Relaxed structures from a DFT study of O at the coincidence interface of Ir(111) with N-terminated WC-type TaN(0001)

They can include metastable forms and reference structures, such as a clean host or a free molecule. Learned potentials proposed many of the starting structures, and made any amorphous part.

A slab (Ir93N52OTa39), relaxed in r2SCAN with the first 42 atoms held:
185
Lattice="10.8748 0 0 -5.4374 9.4178 0 0 0 33.91" pbc="T T F"
Ta 2.518 2.429 13.333
Ta 5.437 3.144 13.303
Ta 8.373 3.817 13.319
Ta 0.431 4.548 13.342
Ta 3.359 5.335 13.327
Ta 6.307 6.026 13.291
Ta -1.634 6.714 13.327
Ta -3.7 8.926 13.334
Ta 4.614 0.254 13.359
Ta 7.546 0.942 13.377
Ta -0.363 1.655 13.379
Ta 1.271 7.481 13.382
Ta 4.24 8.224 13.37
N 5.052 4.891 14.431
N -2.933 5.482 14.431
N 1.413 1.151 14.546
N 4.171 2.059 14.496
N 7.041 2.669 14.458
N -0.926 3.288 14.507
N 2.119 4.188 14.505
N -0.013 6.172 14.508
N 3.01 7.044 14.493
N 6.004 7.678 14.458
N -2.02 8.349 14.47
N 9.274 0.473 14.604
N 0.789 9.212 14.569
Ir 5.238 0.463 16.293
Ir -0.283 5.341 16.341
Ir 3.671 7.456 16.347
Ir 2.227 0.54 16.417
Ir 7.886 0.484 16.431
Ir 10.448 0.524 16.398
Ir 3.841 2.701 16.404
Ir 6.597 2.845 16.402
Ir -1.568 2.986 16.433
Ir 2.414 5.045 16.368
Ir 5.122 5.132 16.416
Ir -3.023 5.276 16.419
Ir 6.372 7.576 16.43
Ir -1.763 7.695 16.357
Ir 1.035 7.58 16.478
Ir 1.052 2.857 16.555
O 8.387 0.716 5.442
N 9.156 0.501 6.444
N 1.232 1.185 6.514
N 4.17 1.941 6.502
N 7.085 2.747 6.512
N -0.88 3.364 6.504
N 2.114 4.126 6.529
N 5.035 4.841 6.508
N -2.93 5.575 6.495
N -0.012 6.243 6.514
N 2.904 7.03 6.507
N 5.851 7.776 6.504
N -2.069 8.428 6.508
N 0.775 9.102 6.527
Ta 4.594 0.274 7.519
Ta 7.48 0.976 7.507
Ta 2.486 2.412 7.515
Ta 5.419 3.114 7.508
Ta 8.38 3.86 7.473
Ta 0.44 4.535 7.514
Ta 3.381 5.339 7.513
Ta 6.263 6.046 7.481
Ta -1.663 6.748 7.483
Ta 1.263 7.466 7.486
Ta -3.729 8.932 7.494
Ta -0.348 1.716 7.575
Ta 4.228 8.149 7.569
N 9.24 0.467 9.044
N 1.279 1.216 9.11
N 4.21 1.914 9.096
N 7.13 2.604 9.086
N -0.784 3.362 9.107
N 2.106 4.091 9.104
N 5.036 4.815 9.084
N -2.896 5.535 9.072
N 0.034 6.273 9.089
N 2.971 6.986 9.105
N 5.871 7.708 9.093
N -2.07 8.451 9.089
N 0.87 9.194 9.101
Ta 8.394 3.84 10.445
Ta 6.3 6.022 10.44
Ta -1.644 6.751 10.449
Ta 4.627 0.232 10.47
Ta 7.56 0.948 10.473
Ta -0.392 1.676 10.483
Ta 2.532 2.408 10.469
Ta 5.46 3.124 10.45
Ta 0.443 4.58 10.468
Ta 3.365 5.303 10.46
Ta 1.283 7.481 10.472
Ta 4.208 8.202 10.475
Ta -3.739 8.927 10.459
N 5.035 4.829 11.835
N -2.897 5.533 11.832
N 9.236 0.465 11.907
N 1.287 1.196 11.874
N 4.205 1.926 11.865
N 7.134 2.622 11.856
N -0.817 3.353 11.871
N 2.1 4.104 11.865
N 0.027 6.27 11.878
N 2.94 7.005 11.88
N 5.888 7.72 11.853
N -2.054 8.445 11.86
N 0.863 9.168 11.907
Ir 2.423 2.053 18.637
Ir 5.158 2.052 18.585
Ir 7.868 2.094 18.605
Ir 1.048 4.442 18.623
Ir 3.785 4.391 18.592
Ir 6.496 4.429 18.581
Ir -1.669 4.474 18.61
Ir 2.401 6.744 18.591
Ir -3.051 6.804 18.591
Ir -0.337 6.805 18.605
Ir 5.1 6.753 18.591
Ir -4.438 9.127 18.623
Ir -1.694 9.149 18.572
Ir 1.054 9.142 18.603
Ir 3.758 9.119 18.612
Ir -0.322 2.085 18.655
Ir 1.049 1.29 20.845
Ir 3.771 1.276 20.81
Ir 6.481 1.279 20.814
Ir 9.195 1.284 20.831
Ir 2.413 3.634 20.812
Ir 5.131 3.634 20.814
Ir 7.842 3.643 20.814
Ir -0.311 3.659 20.834
Ir -1.679 6.006 20.829
Ir 1.049 5.994 20.829
Ir 3.76 5.986 20.812
Ir 6.479 5.994 20.813
Ir -3.032 8.349 20.826
Ir 2.397 8.346 20.81
Ir 5.106 8.343 20.826
Ir -0.314 8.352 20.833
Ir 5.132 0.495 23.044
Ir 7.843 0.493 23.044
Ir 3.769 2.859 23.042
Ir 6.483 2.858 23.043
Ir 2.394 5.215 23.045
Ir 5.123 5.202 23.04
Ir 7.843 5.214 23.044
Ir 3.763 7.557 23.035
Ir 6.486 7.558 23.049
Ir 2.415 0.511 23.056
Ir 10.56 0.495 23.068
Ir 1.055 2.858 23.061
Ir 9.198 2.855 23.053
Ir -0.313 5.206 23.06
Ir -1.68 7.577 23.063
Ir 1.041 7.565 23.067
Ir -0.299 2.071 25.233
Ir 7.819 2.06 25.238
Ir -1.66 4.433 25.234
Ir -3.015 6.79 25.241
Ir 5.106 6.76 25.235
Ir -4.38 9.145 25.233
Ir 3.76 9.126 25.225
Ir 2.425 2.08 25.253
Ir 5.125 2.073 25.272
Ir 3.768 4.424 25.27
Ir 6.451 4.406 25.275
Ir 1.04 4.47 25.286
Ir -0.313 6.782 25.293
Ir 2.351 6.775 25.285
Ir -1.635 9.112 25.291
Ir 1.014 9.09 25.295
Ir 1.077 1.305 27.417
Ir 3.801 1.291 27.378
Ir 6.445 1.276 27.384
Ir 9.209 1.297 27.415
Ir -0.345 3.606 27.392
Ir 7.858 3.604 27.386
Ir 2.427 3.672 27.375
Ir -1.804 5.919 27.381
Ir 3.738 5.959 27.381
Ir 6.459 6.025 27.386
Ir -3.081 8.337 27.395
Ir 5.135 8.346 27.413
Ir 2.52 8.413 27.384

A slab (Ir93N52OTa39), relaxed in r2SCAN with the first 42 atoms held:
185
Lattice="10.8748 0 0 -5.4374 9.4178 0 0 0 33.91" pbc="T T F"
Ta 2.518 2.429 13.333
Ta 5.437 3.144 13.303
Ta 8.373 3.817 13.319
Ta 0.431 4.548 13.342
Ta 3.359 5.335 13.327
Ta 6.307 6.026 13.291
Ta -1.634 6.714 13.327
Ta -3.7 8.926 13.334
Ta 4.614 0.254 13.359
Ta 7.546 0.942 13.377
Ta -0.363 1.655 13.379
Ta 1.271 7.481 13.382
Ta 4.24 8.224 13.37
N 5.052 4.891 14.431
N -2.933 5.482 14.431
N 1.413 1.151 14.546
N 4.171 2.059 14.496
N 7.041 2.669 14.458
N -0.926 3.288 14.507
N 2.119 4.188 14.505
N -0.013 6.172 14.508
N 3.01 7.044 14.493
N 6.004 7.678 14.458
N -2.02 8.349 14.47
N 9.274 0.473 14.604
N 0.789 9.212 14.569
Ir 5.238 0.463 16.293
Ir -0.283 5.341 16.341
Ir 3.671 7.456 16.347
Ir 2.227 0.54 16.417
Ir 7.886 0.484 16.431
Ir 10.448 0.524 16.398
Ir 3.841 2.701 16.404
Ir 6.597 2.845 16.402
Ir -1.568 2.986 16.433
Ir 2.414 5.045 16.368
Ir 5.122 5.132 16.416
Ir -3.023 5.276 16.419
Ir 6.372 7.576 16.43
Ir -1.763 7.695 16.357
Ir 1.035 7.58 16.478
Ir 1.052 2.857 16.555
N 9.226 0.482 6.528
N 1.279 1.205 6.517
N 4.205 1.928 6.51
N 7.135 2.653 6.512
N -0.811 3.378 6.517
N 2.118 4.103 6.511
N 5.044 4.825 6.499
N -2.903 5.549 6.503
N 0.025 6.276 6.519
N 2.954 7.001 6.521
N 5.879 7.722 6.511
N -2.07 8.447 6.514
N 0.858 9.174 6.528
Ta 4.619 0.231 7.511
Ta 7.551 0.958 7.52
Ta -0.394 1.684 7.52
Ta 2.531 2.405 7.507
Ta 5.458 3.126 7.494
Ta 8.393 3.853 7.499
Ta 0.45 4.579 7.508
Ta 3.373 5.303 7.5
Ta 6.297 6.027 7.487
Ta -1.647 6.752 7.5
Ta 1.284 7.479 7.519
Ta 4.206 8.208 7.517
Ta -3.747 8.929 7.505
N 9.227 0.471 9.109
N 1.277 1.196 9.099
N 4.204 1.915 9.089
N 7.136 2.631 9.09
N -0.809 3.36 9.097
N 2.111 4.094 9.091
N 5.038 4.82 9.076
N -2.897 5.538 9.078
N 0.032 6.268 9.096
N 2.949 7.002 9.101
N 5.878 7.726 9.088
N -2.06 8.442 9.091
N 0.866 9.162 9.107
Ta 5.459 3.126 10.446
Ta 6.299 6.028 10.439
Ta 4.627 0.231 10.468
Ta 7.555 0.95 10.481
Ta -0.391 1.675 10.481
Ta 2.531 2.406 10.463
Ta 8.392 3.844 10.452
Ta 0.442 4.574 10.465
Ta 3.365 5.307 10.454
Ta -1.644 6.749 10.454
Ta 1.28 7.477 10.481
Ta 4.209 8.203 10.474
Ta -3.735 8.926 10.46
N 5.034 4.828 11.832
N -2.899 5.535 11.834
N 9.237 0.465 11.908
N 1.288 1.196 11.873
N 4.203 1.928 11.864
N 7.131 2.625 11.857
N -0.815 3.352 11.87
N 2.102 4.104 11.861
N 0.027 6.265 11.88
N 2.942 7.003 11.881
N 5.889 7.721 11.854
N -2.052 8.447 11.861
N 0.861 9.167 11.909
Ir 2.423 2.052 18.638
Ir 5.158 2.052 18.586
Ir 7.868 2.093 18.602
Ir 1.047 4.443 18.624
Ir 3.783 4.391 18.593
Ir 6.496 4.428 18.582
Ir -1.67 4.474 18.61
Ir 2.4 6.743 18.591
Ir -3.051 6.805 18.59
Ir -0.337 6.806 18.604
Ir 5.099 6.753 18.592
Ir -4.439 9.127 18.622
Ir -1.694 9.149 18.57
Ir 1.054 9.142 18.604
Ir 3.757 9.12 18.613
Ir -0.323 2.084 18.655
Ir 1.047 1.29 20.843
Ir 3.77 1.275 20.81
Ir 6.481 1.28 20.813
Ir 9.193 1.285 20.833
Ir 2.413 3.634 20.81
Ir 5.132 3.634 20.814
Ir 7.841 3.643 20.812
Ir -0.314 3.658 20.834
Ir -1.68 6.007 20.827
Ir 1.048 5.994 20.83
Ir 3.761 5.987 20.814
Ir 6.479 5.995 20.812
Ir -3.033 8.349 20.826
Ir 2.397 8.349 20.813
Ir 5.106 8.345 20.826
Ir -0.314 8.353 20.835
Ir 5.129 0.495 23.043
Ir 7.839 0.486 23.048
Ir 3.764 2.86 23.04
Ir 6.477 2.861 23.039
Ir 5.121 5.204 23.044
Ir 7.843 5.215 23.043
Ir 3.761 7.559 23.039
Ir 6.481 7.558 23.049
Ir 2.41 0.513 23.053
Ir 10.556 0.497 23.07
Ir 1.054 2.86 23.058
Ir 9.205 2.86 23.051
Ir -0.313 5.212 23.053
Ir 2.393 5.216 23.051
Ir -1.679 7.577 23.06
Ir 1.036 7.565 23.067
Ir -0.315 2.07 25.25
Ir 2.419 2.08 25.249
Ir 7.826 2.066 25.198
Ir -1.663 4.422 25.244
Ir -3.018 6.789 25.229
Ir 5.104 6.761 25.239
Ir -4.381 9.145 25.225
Ir 3.754 9.142 25.242
Ir 5.135 2.072 25.261
Ir 3.775 4.417 25.265
Ir 6.466 4.398 25.275
Ir 1.039 4.472 25.273
Ir -0.317 6.784 25.3
Ir 2.346 6.778 25.273
Ir -1.641 9.113 25.275
Ir 1.011 9.101 25.344
Ir 1.074 1.298 27.415
Ir 3.799 1.269 27.37
Ir 6.367 1.271 27.42
Ir -0.294 3.656 27.387
Ir 2.426 3.664 27.369
Ir -1.799 5.934 27.375
Ir 3.736 5.944 27.378
Ir 6.461 6.036 27.386
Ir -3.077 8.34 27.392
Ir 2.524 8.348 27.384
Ir 5.136 8.347 27.412
Ir 9.249 1.275 27.478
Ir 7.845 3.668 27.46
O 7.734 2.068 28.658

A slab (Ir93N52OTa39), relaxed in r2SCAN with the first 42 atoms held:
185
Lattice="10.8748 0 0 -5.4374 9.4178 0 0 0 33.91" pbc="T T F"
Ta 2.518 2.429 13.333
Ta 5.437 3.144 13.303
Ta 8.373 3.817 13.319
Ta 0.431 4.548 13.342
Ta 3.359 5.335 13.327
Ta 6.307 6.026 13.291
Ta -1.634 6.714 13.327
Ta -3.7 8.926 13.334
Ta 4.614 0.254 13.359
Ta 7.546 0.942 13.377
Ta -0.363 1.655 13.379
Ta 1.271 7.481 13.382
Ta 4.24 8.224 13.37
N 5.052 4.891 14.431
N -2.933 5.482 14.431
N 1.413 1.151 14.546
N 4.171 2.059 14.496
N 7.041 2.669 14.458
N -0.926 3.288 14.507
N 2.119 4.188 14.505
N -0.013 6.172 14.508
N 3.01 7.044 14.493
N 6.004 7.678 14.458
N -2.02 8.349 14.47
N 9.274 0.473 14.604
N 0.789 9.212 14.569
Ir 5.238 0.463 16.293
Ir -0.283 5.341 16.341
Ir 3.671 7.456 16.347
Ir 2.227 0.54 16.417
Ir 7.886 0.484 16.431
Ir 10.448 0.524 16.398
Ir 3.841 2.701 16.404
Ir 6.597 2.845 16.402
Ir -1.568 2.986 16.433
Ir 2.414 5.045 16.368
Ir 5.122 5.132 16.416
Ir -3.023 5.276 16.419
Ir 6.372 7.576 16.43
Ir -1.763 7.695 16.357
Ir 1.035 7.58 16.478
Ir 1.052 2.857 16.555
N 9.226 0.482 6.527
N 1.279 1.205 6.517
N 4.205 1.928 6.51
N 7.135 2.653 6.512
N -0.811 3.378 6.517
N 2.118 4.103 6.511
N 5.044 4.825 6.499
N -2.903 5.549 6.502
N 0.025 6.276 6.518
N 2.954 7.001 6.521
N 5.879 7.722 6.51
N -2.07 8.447 6.513
N 0.858 9.174 6.527
Ta 4.619 0.231 7.511
Ta 7.551 0.958 7.52
Ta -0.394 1.684 7.52
Ta 2.531 2.405 7.506
Ta 5.458 3.126 7.494
Ta 8.393 3.853 7.498
Ta 0.45 4.579 7.508
Ta 3.373 5.303 7.5
Ta 6.297 6.027 7.487
Ta -1.647 6.752 7.5
Ta 1.284 7.479 7.519
Ta 4.206 8.208 7.516
Ta -3.746 8.929 7.505
N 9.227 0.471 9.108
N 1.277 1.196 9.098
N 4.204 1.915 9.089
N 7.136 2.631 9.09
N -0.809 3.36 9.096
N 2.111 4.094 9.09
N 5.038 4.82 9.076
N -2.897 5.538 9.078
N 0.032 6.268 9.096
N 2.949 7.002 9.1
N 5.878 7.726 9.088
N -2.06 8.442 9.091
N 0.866 9.162 9.107
Ta 5.459 3.126 10.446
Ta 6.299 6.028 10.439
Ta 4.627 0.231 10.468
Ta 7.555 0.95 10.481
Ta -0.391 1.675 10.481
Ta 2.531 2.406 10.462
Ta 8.392 3.844 10.452
Ta 0.442 4.574 10.464
Ta 3.365 5.307 10.454
Ta -1.644 6.749 10.454
Ta 1.28 7.477 10.481
Ta 4.209 8.203 10.474
Ta -3.735 8.926 10.46
N 5.034 4.828 11.832
N -2.899 5.535 11.834
N 9.237 0.465 11.908
N 1.288 1.196 11.873
N 4.203 1.928 11.863
N 7.131 2.625 11.857
N -0.815 3.352 11.87
N 2.102 4.104 11.861
N 0.028 6.265 11.88
N 2.942 7.003 11.88
N 5.889 7.721 11.853
N -2.052 8.447 11.861
N 0.861 9.167 11.909
Ir 2.424 2.053 18.636
Ir 5.158 2.051 18.584
Ir 7.868 2.093 18.605
Ir 1.047 4.442 18.624
Ir 3.785 4.39 18.592
Ir 6.497 4.429 18.581
Ir -1.668 4.475 18.608
Ir 2.401 6.745 18.593
Ir -3.051 6.805 18.591
Ir -0.338 6.806 18.607
Ir 5.099 6.756 18.591
Ir -4.439 9.128 18.623
Ir -1.694 9.15 18.57
Ir 1.054 9.142 18.603
Ir 3.759 9.119 18.612
Ir -0.321 2.085 18.656
Ir 1.049 1.292 20.845
Ir 3.771 1.276 20.81
Ir 6.48 1.279 20.814
Ir 9.193 1.288 20.832
Ir 2.414 3.634 20.812
Ir 5.132 3.634 20.815
Ir 7.842 3.643 20.813
Ir -0.312 3.66 20.834
Ir -1.68 6.006 20.83
Ir 1.048 5.994 20.831
Ir 3.759 5.984 20.812
Ir 6.48 5.991 20.813
Ir -3.031 8.349 20.825
Ir 2.397 8.347 20.808
Ir 5.104 8.343 20.825
Ir -0.315 8.352 20.835
Ir 5.133 0.494 23.044
Ir 7.841 0.491 23.041
Ir 3.771 2.862 23.042
Ir 6.484 2.856 23.044
Ir 5.12 5.203 23.039
Ir 7.833 5.219 23.045
Ir 3.758 7.557 23.045
Ir 6.474 7.564 23.036
Ir 2.41 0.51 23.053
Ir 10.559 0.491 23.059
Ir 9.199 2.848 23.056
Ir 1.055 2.858 23.061
Ir -0.31 5.212 23.054
Ir 2.392 5.215 23.052
Ir -1.685 7.58 23.062
Ir 1.037 7.566 23.074
Ir 2.427 2.081 25.244
Ir -1.663 4.437 25.188
Ir -3.013 6.782 25.247
Ir 5.114 6.758 25.225
Ir -4.38 9.147 25.232
Ir 3.761 9.132 25.215
Ir -0.299 2.092 25.254
Ir 5.127 2.074 25.264
Ir 7.826 2.076 25.256
Ir 3.77 4.425 25.269
Ir 6.461 4.395 25.307
Ir 1.029 4.466 25.291
Ir -0.328 6.781 25.308
Ir 2.346 6.773 25.283
Ir -1.638 9.119 25.281
Ir 1.014 9.094 25.299
Ir 9.208 1.248 27.409
Ir 1.097 1.302 27.41
Ir 3.819 1.293 27.378
Ir 6.453 1.293 27.382
Ir 7.871 3.595 27.429
Ir 2.448 3.667 27.375
Ir -1.787 5.972 27.411
Ir 3.737 5.954 27.377
Ir 6.433 6.045 27.383
Ir -3.078 8.336 27.386
Ir 2.518 8.398 27.378
Ir 5.138 8.351 27.41
Ir -0.29 3.585 27.454
O -1.568 4.499 28.729

A slab (Ir93N52OTa39), relaxed in r2SCAN with the first 42 atoms held:
185
Lattice="10.8748 0 0 -5.4374 9.4178 0 0 0 33.91" pbc="T T F"
Ta 2.518 2.429 13.333
Ta 5.437 3.144 13.303
Ta 8.373 3.817 13.319
Ta 0.431 4.548 13.342
Ta 3.359 5.335 13.327
Ta 6.307 6.026 13.291
Ta -1.634 6.714 13.327
Ta -3.7 8.926 13.334
Ta 4.614 0.254 13.359
Ta 7.546 0.942 13.377
Ta -0.363 1.655 13.379
Ta 1.271 7.481 13.382
Ta 4.24 8.224 13.37
N 5.052 4.891 14.431
N -2.933 5.482 14.431
N 1.413 1.151 14.546
N 4.171 2.059 14.496
N 7.041 2.669 14.458
N -0.926 3.288 14.507
N 2.119 4.188 14.505
N -0.013 6.172 14.508
N 3.01 7.044 14.493
N 6.004 7.678 14.458
N -2.02 8.349 14.47
N 9.274 0.473 14.604
N 0.789 9.212 14.569
Ir 5.238 0.463 16.293
Ir -0.283 5.341 16.341
Ir 3.671 7.456 16.347
Ir 2.227 0.54 16.417
Ir 7.886 0.484 16.431
Ir 10.448 0.524 16.398
Ir 3.841 2.701 16.404
Ir 6.597 2.845 16.402
Ir -1.568 2.986 16.433
Ir 2.414 5.045 16.368
Ir 5.122 5.132 16.416
Ir -3.023 5.276 16.419
Ir 6.372 7.576 16.43
Ir -1.763 7.695 16.357
Ir 1.035 7.58 16.478
Ir 1.052 2.857 16.555
N 9.226 0.483 6.527
N 1.279 1.205 6.517
N 4.205 1.928 6.51
N 7.135 2.653 6.512
N -0.811 3.378 6.517
N 2.118 4.103 6.511
N 5.044 4.825 6.499
N -2.903 5.549 6.502
N 0.025 6.276 6.518
N 2.954 7.001 6.521
N 5.879 7.722 6.51
N -2.07 8.447 6.513
N 0.858 9.174 6.527
Ta 4.619 0.231 7.511
Ta 7.551 0.958 7.52
Ta -0.394 1.684 7.52
Ta 2.531 2.405 7.506
Ta 5.458 3.126 7.494
Ta 8.393 3.853 7.498
Ta 0.45 4.579 7.508
Ta 3.373 5.303 7.5
Ta 6.297 6.027 7.487
Ta -1.647 6.752 7.499
Ta 1.284 7.479 7.519
Ta 4.206 8.209 7.516
Ta -3.746 8.929 7.505
N 9.227 0.471 9.108
N 1.277 1.196 9.099
N 4.204 1.915 9.089
N 7.136 2.632 9.09
N -0.809 3.36 9.096
N 2.111 4.095 9.09
N 5.038 4.82 9.076
N -2.897 5.538 9.078
N 0.032 6.268 9.096
N 2.949 7.003 9.1
N 5.878 7.726 9.088
N -2.06 8.442 9.091
N 0.866 9.162 9.107
Ta 5.459 3.126 10.446
Ta 6.299 6.028 10.439
Ta 4.627 0.231 10.468
Ta 7.555 0.95 10.481
Ta -0.391 1.675 10.481
Ta 2.531 2.406 10.463
Ta 8.392 3.844 10.452
Ta 0.442 4.574 10.465
Ta 3.365 5.307 10.454
Ta -1.644 6.75 10.454
Ta 1.28 7.477 10.481
Ta 4.209 8.203 10.474
Ta -3.735 8.926 10.46
N 5.034 4.828 11.832
N -2.899 5.535 11.834
N 9.237 0.465 11.908
N 1.288 1.196 11.873
N 4.203 1.928 11.863
N 7.131 2.625 11.857
N -0.815 3.352 11.87
N 2.103 4.104 11.861
N 0.028 6.265 11.88
N 2.942 7.003 11.88
N 5.889 7.721 11.854
N -2.052 8.447 11.861
N 0.861 9.168 11.909
Ir 2.422 2.053 18.638
Ir 5.156 2.052 18.585
Ir 7.867 2.092 18.606
Ir 1.047 4.442 18.624
Ir 3.785 4.39 18.593
Ir 6.496 4.429 18.581
Ir -1.67 4.475 18.611
Ir 2.4 6.745 18.59
Ir -3.052 6.805 18.592
Ir -0.338 6.807 18.603
Ir 5.099 6.753 18.593
Ir -4.439 9.13 18.624
Ir -1.695 9.15 18.57
Ir 1.053 9.143 18.601
Ir 3.757 9.12 18.612
Ir -0.323 2.086 18.653
Ir 1.046 1.292 20.848
Ir 3.769 1.276 20.81
Ir 6.479 1.278 20.814
Ir 9.193 1.286 20.831
Ir 2.408 3.635 20.813
Ir 5.129 3.633 20.816
Ir 7.842 3.642 20.814
Ir -0.313 3.659 20.835
Ir -1.679 6.008 20.829
Ir 1.045 5.995 20.83
Ir 3.757 5.988 20.811
Ir 6.476 5.996 20.81
Ir 2.395 8.346 20.809
Ir 5.104 8.347 20.825
Ir -3.033 8.351 20.826
Ir -0.316 8.354 20.833
Ir 5.129 0.495 23.045
Ir 7.841 0.493 23.045
Ir 3.766 2.856 23.043
Ir 6.479 2.855 23.04
Ir 2.393 5.217 23.043
Ir 5.12 5.203 23.047
Ir 7.836 5.219 23.038
Ir 3.759 7.558 23.033
Ir 6.484 7.561 23.047
Ir 2.412 0.511 23.057
Ir 10.558 0.489 23.066
Ir 1.057 2.865 23.062
Ir 9.189 2.859 23.054
Ir -0.317 5.208 23.061
Ir -1.684 7.577 23.062
Ir 1.04 7.564 23.068
Ir -0.305 2.074 25.198
Ir -1.653 4.422 25.238
Ir -3.016 6.792 25.237
Ir 5.107 6.768 25.221
Ir 3.761 9.136 25.23
Ir -4.385 9.162 25.246
Ir 2.409 2.084 25.266
Ir 5.124 2.071 25.271
Ir 7.829 2.054 25.254
Ir 3.763 4.42 25.253
Ir 6.454 4.402 25.256
Ir 1.028 4.468 25.318
Ir -0.316 6.784 25.289
Ir 2.35 6.774 25.284
Ir -1.639 9.114 25.289
Ir 1.013 9.091 25.293
Ir 3.812 1.292 27.379
Ir 6.434 1.281 27.387
Ir -0.364 3.648 27.417
Ir 7.79 3.624 27.375
Ir 2.494 3.69 27.377
Ir -1.799 5.909 27.376
Ir 3.731 5.952 27.37
Ir 6.469 6.025 27.377
Ir -3.084 8.327 27.39
Ir 5.126 8.297 27.409
Ir 2.513 8.404 27.381
Ir 1.123 1.273 27.498
Ir 9.173 1.268 27.495
O -0.267 2.094 28.723

A slab (Ir93N52OTa39), relaxed in r2SCAN with the first 42 atoms held:
185
Lattice="10.8748 0 0 -5.4374 9.4178 0 0 0 33.91" pbc="T T F"
Ta 2.518 2.429 13.333
Ta 5.437 3.144 13.303
Ta 8.373 3.817 13.319
Ta 0.431 4.548 13.342
Ta 3.359 5.335 13.327
Ta 6.307 6.026 13.291
Ta -1.634 6.714 13.327
Ta -3.7 8.926 13.334
Ta 4.614 0.254 13.359
Ta 7.546 0.942 13.377
Ta -0.363 1.655 13.379
Ta 1.271 7.481 13.382
Ta 4.24 8.224 13.37
N 5.052 4.891 14.431
N -2.933 5.482 14.431
N 1.413 1.151 14.546
N 4.171 2.059 14.496
N 7.041 2.669 14.458
N -0.926 3.288 14.507
N 2.119 4.188 14.505
N -0.013 6.172 14.508
N 3.01 7.044 14.493
N 6.004 7.678 14.458
N -2.02 8.349 14.47
N 9.274 0.473 14.604
N 0.789 9.212 14.569
Ir 5.238 0.463 16.293
Ir -0.283 5.341 16.341
Ir 3.671 7.456 16.347
Ir 2.227 0.54 16.417
Ir 7.886 0.484 16.431
Ir 10.448 0.524 16.398
Ir 3.841 2.701 16.404
Ir 6.597 2.845 16.402
Ir -1.568 2.986 16.433
Ir 2.414 5.045 16.368
Ir 5.122 5.132 16.416
Ir -3.023 5.276 16.419
Ir 6.372 7.576 16.43
Ir -1.763 7.695 16.357
Ir 1.035 7.58 16.478
Ir 1.052 2.857 16.555
O 6.297 6.041 3.88
Ta 6.293 6.02 5.601
N 4.967 4.748 6.368
N -2.825 5.506 6.382
N 5.853 7.784 6.401
N 4.221 1.903 6.547
N 7.086 2.684 6.528
N 3.006 6.998 6.536
N -2.09 8.381 6.53
N 9.194 0.445 6.569
N 1.289 1.133 6.569
N -0.869 3.385 6.568
N 2.156 4.12 6.559
N 0.015 6.288 6.558
N 0.856 9.158 6.574
Ta 4.575 0.205 7.505
Ta 7.555 1.004 7.52
Ta 5.405 3.175 7.489
Ta 8.377 3.897 7.531
Ta 3.424 5.284 7.518
Ta -1.678 6.672 7.497
Ta 1.316 7.441 7.516
Ta 4.273 8.219 7.531
Ta -3.797 8.874 7.533
Ta -0.384 1.721 7.566
Ta 2.478 2.385 7.554
Ta 0.482 4.535 7.556
N 9.223 0.503 9.128
N 1.267 1.232 9.137
N 4.176 1.894 9.104
N 7.153 2.626 9.097
N -0.775 3.348 9.136
N 2.083 4.069 9.128
N 4.929 4.713 9.085
N -2.75 5.498 9.092
N 0.065 6.255 9.114
N 2.942 6.998 9.104
N 5.841 7.868 9.11
N -2.065 8.454 9.095
N 0.865 9.162 9.115
Ta 6.299 6.027 10.309
Ta 5.447 3.12 10.442
Ta 4.627 0.227 10.475
Ta 7.552 0.951 10.489
Ta -0.394 1.682 10.508
Ta 2.526 2.399 10.488
Ta 8.404 3.847 10.459
Ta 0.45 4.573 10.49
Ta 3.363 5.294 10.457
Ta -1.632 6.741 10.452
Ta 1.283 7.478 10.489
Ta 4.21 8.216 10.476
Ta -3.745 8.935 10.467
N 5.046 4.833 11.812
N -2.911 5.542 11.817
N 5.889 7.709 11.839
N 9.231 0.462 11.919
N 1.286 1.192 11.89
N 4.208 1.924 11.873
N 7.13 2.623 11.867
N -0.817 3.355 11.887
N 2.108 4.105 11.876
N 0.028 6.271 11.89
N 2.941 7.004 11.89
N -2.049 8.447 11.87
N 0.86 9.167 11.914
Ir 2.422 2.054 18.638
Ir 5.156 2.052 18.586
Ir 7.866 2.094 18.606
Ir 1.046 4.442 18.623
Ir 3.783 4.392 18.592
Ir 6.495 4.429 18.582
Ir -1.671 4.475 18.61
Ir 2.399 6.744 18.591
Ir -3.052 6.805 18.592
Ir -0.338 6.806 18.605
Ir 5.098 6.754 18.592
Ir -4.44 9.128 18.623
Ir 1.053 9.143 18.603
Ir 3.757 9.12 18.611
Ir -1.695 9.15 18.572
Ir -0.323 2.086 18.654
Ir 1.047 1.291 20.845
Ir 3.768 1.277 20.811
Ir 6.478 1.28 20.815
Ir 9.192 1.286 20.831
Ir 2.41 3.636 20.813
Ir 5.128 3.635 20.814
Ir 7.839 3.644 20.815
Ir -0.314 3.66 20.834
Ir -1.682 6.008 20.829
Ir 1.046 5.995 20.83
Ir 3.757 5.987 20.813
Ir 6.476 5.995 20.813
Ir 2.395 8.347 20.81
Ir 5.103 8.344 20.826
Ir -3.034 8.35 20.826
Ir -0.317 8.354 20.833
Ir 5.128 0.496 23.044
Ir 7.839 0.495 23.044
Ir 3.766 2.86 23.042
Ir 6.48 2.859 23.043
Ir 2.391 5.217 23.045
Ir 5.119 5.204 23.041
Ir 7.839 5.216 23.044
Ir 3.759 7.559 23.035
Ir 6.482 7.56 23.05
Ir 2.412 0.512 23.057
Ir 10.557 0.496 23.068
Ir 1.051 2.86 23.062
Ir 9.194 2.856 23.054
Ir -0.316 5.208 23.06
Ir -1.683 7.578 23.063
Ir 1.037 7.567 23.068
Ir -0.303 2.074 25.234
Ir 7.815 2.062 25.238
Ir -1.664 4.435 25.235
Ir -3.02 6.792 25.241
Ir 5.102 6.762 25.236
Ir -4.384 9.147 25.234
Ir 3.756 9.128 25.225
Ir 2.42 2.082 25.254
Ir 5.12 2.075 25.272
Ir 3.763 4.426 25.27
Ir 6.447 4.408 25.276
Ir 1.036 4.472 25.287
Ir -0.317 6.784 25.293
Ir 2.347 6.777 25.285
Ir -1.64 9.114 25.291
Ir 1.01 9.092 25.296
Ir 1.072 1.307 27.417
Ir 3.796 1.293 27.379
Ir 6.44 1.278 27.384
Ir 9.204 1.299 27.416
Ir -0.35 3.608 27.393
Ir 7.853 3.606 27.386
Ir 2.423 3.675 27.376
Ir -1.809 5.921 27.382
Ir 3.733 5.961 27.381
Ir 6.454 6.027 27.386
Ir -3.086 8.339 27.395
Ir 5.13 8.348 27.414
Ir 2.515 8.415 27.384
